Relaxed point defects in Ca8As2S5 (Cmc21)

Each is one defect in a periodic cell, named by the atoms that it adds and removes. Nearby atoms may have rearranged, and its site needn't be the most stable one. Unless it was free, the lattice is the bulk crystal's, which may come from another functional.

One S vacancy (As12Ca48S29), relaxed in r2SCAN:
89
Lattice="-6.1295 -6.7585 0 6.1295 -6.7585 0 0 0 27.2073" pbc="T T T"
S -4.087 -4.799 0.752
S 0 -4.798 0.751
S 4.087 -4.799 0.752
Ca 0 -9.738 1.715
Ca -2.044 -2.979 1.715
Ca 2.044 -2.979 1.715
S -2.045 -7.865 2.507
S 2.045 -7.865 2.507
S 0 -1.107 2.506
Ca -4.087 -5.978 3.316
Ca 0 -5.979 3.317
Ca 4.087 -5.978 3.316
As 0 -11.014 4.412
As -2.043 -4.256 4.409
As 2.043 -4.256 4.409
Ca -2.044 -9.089 5.014
Ca 2.044 -9.089 5.014
Ca 0 -2.33 5.013
Ca 0 -12.527 6.803
Ca -2.044 -5.768 6.802
Ca 2.044 -5.768 6.802
As -4.086 -7.761 7.056
As 0 -7.761 7.056
As 4.086 -7.761 7.056
Ca -2.043 -9.312 8.554
Ca 2.043 -9.312 8.554
Ca 0 -2.554 8.554
S 0 -11.214 9.266
S -2.043 -4.455 9.265
S 2.043 -4.455 9.265
Ca -4.086 -6.3 10.114
Ca 0 -6.3 10.113
Ca 4.086 -6.3 10.114
S -2.043 -8.108 10.995
S 2.043 -8.108 10.995
S 0 -1.35 10.995
Ca 0 -9.983 11.884
Ca -2.044 -3.224 11.883
Ca 2.044 -3.224 11.883
S -4.086 -5.048 12.676
S 0 -5.048 12.676
S 4.086 -5.048 12.676
Ca -2.043 -6.875 13.575
Ca 2.043 -6.875 13.575
Ca 0 -0.118 13.574
S -4.085 -8.719 14.36
S 0 -8.72 14.362
S 4.085 -8.719 14.36
Ca -2.044 -10.54 15.327
Ca 2.044 -10.54 15.327
Ca 0 -3.78 15.324
S 0 -12.412 16.117
S -2.043 -5.654 16.121
S 2.043 -5.654 16.121
Ca -4.086 -7.54 16.926
Ca 0 -7.544 16.925
Ca 4.086 -7.54 16.926
As -2.042 -9.266 18.025
As 2.042 -9.266 18.025
As 0 -2.5 18.012
Ca 0 -11.198 18.629
Ca -2.038 -4.423 18.628
Ca 2.038 -4.423 18.628
Ca -2.051 -7.753 20.415
Ca 2.051 -7.753 20.415
Ca 0 -1.041 20.443
As -4.092 -5.762 20.673
As 4.092 -5.762 20.673
As 0 -5.748 20.69
Ca -2.06 -4.194 22.148
Ca 2.06 -4.194 22.148
Ca 0 -10.963 22.158
S -2.033 -9.061 22.881
S 2.033 -9.061 22.881
Ca -4.067 -7.202 23.705
Ca 0 -7.206 23.707
Ca 4.067 -7.202 23.705
S 0 -12.183 24.592
S -2.042 -5.4 24.597
S 2.042 -5.4 24.597
Ca -2.04 -10.29 25.483
Ca 2.04 -10.29 25.483
Ca 0 -3.541 25.489
S -4.092 -8.471 26.261
S 0 -8.466 26.279
S 4.092 -8.471 26.261
Ca 0 -13.403 27.167
Ca -2.044 -6.642 27.171
Ca 2.044 -6.642 27.171
